Tetragonal La3O4I from first principles

This crystal was derived from La3O4At (P4/mmm; itself a constructed crystal) by replacing At by I.

How was it computed?
r2SCAN: meta-GGA DFT (our DFT code), gave the structure
HSE06: hybrid DFT (VASP), at the r2SCAN geometry
PBEsol: plane-wave DFT (our DFT code), relaxed for itself
DD-PBE0+SOC: dielectric-dependent hybrid DFT (our DFT code), at the r2SCAN geometry

Computing times, on virtual CPUs of a shared AMD EPYC server
Method | k-points | One run
r2SCAN (our DFT code) | 7×7×3 | 36 s on 1 CPU
PBEsol (our DFT code) | 7×7×3 | 23 s on 1 CPU
r2SCAN+D3(BJ)-ATM (our DFT code) | 7×7×3 | 22 s on 1 CPU
HSE06 (VASP) | 4×4×2 | not given
DD-PBE0+SOC (our DFT code) | 4×4×2 | 3.2 min on 4 CPUs
One run is the wall time to compute the 8-atom cell from scratch, at fixed geometry with those k-points, plus any analysis of its bands, orbitals and charges, which differs between methods. One run of DD-PBE0+SOC (our DFT code) leaves out the run for its permittivity.

The formation energy's elemental references include the I2 molecule. DD-PBE0 is a dielectric-dependent global hybrid on PBE, whose share of exact exchange is 1/ε∞. By the cell's electronic permittivity in r2SCAN, 1/ε∞ is 23.1%.

What does the calculation predict?
Property | Method and value
Band gap (eV) | r2SCAN gives 3.32, HSE06 gives 4.04, PBEsol gives 2.94, DD-PBE0+SOC gives 4.59
Formation energy (eV/atom) | r2SCAN gives −3.488, PBEsol gives −3.266
Volume per atom (Å³) | r2SCAN gives 21.07, PBEsol gives 20.26
Mean static permittivity | r2SCAN gives 17.8, PBEsol gives 18.2
Bulk modulus (GPa) | PBEsol gives 58
Harmonic-mean electron mass (m_e) | r2SCAN gives 1.685, PBEsol gives 2.579
Mean electronic permittivity | r2SCAN gives 4.33, PBEsol gives 4.85
Shear modulus (GPa) | PBEsol gives 29
Debye temperature from elasticity (K) | PBEsol gives 263

In r2SCAN the gap is direct; the valence edge is mainly O p.

What is known of its stability?
At 0 K, r2SCAN finds no imaginary vibration at the zone centre.

Where are the atoms?
The crystal is tetragonal (P4/mmm). Its primitive cell in fractional coordinates:
a, b, c = 4.145, 4.145, 9.809 Å; α, β, γ = 90°, 90°, 90°
O 0 0.5 0.1505
O 0 0.5 0.8495
O 0.5 0 0.1505
O 0.5 0 0.8495
La 0 0 0
La 0.5 0.5 0.2534
La 0.5 0.5 0.7466
I 0 0 0.5